Relaxed surfaces of NaAs2GaSi3 (R3m)

Miller indices refer to the conventional cell with roughly a = 3.8 Å, c = 35.3 Å. A slab's termination, or an adsorbate's site, needn't be the most stable one. Unless it was free, the lattice is the bulk crystal's, which may come from another functional.

A (0001) slab (2 As, 1 Ga, 1 Na and 3 Si atoms), relaxed in r2SCAN with the first 3 atoms held:
7
Lattice="3.8486 0 0 -1.9243 3.333 0 0 0 24.2835" pbc="T T F"
Ga 0 2.222 10.299
Si 0 2.222 12.735
Si 0 0 13.501
Na 0 0 7.541
As 1.924 1.111 9.292
Si 0 0 15.849
As 1.924 1.111 16.868
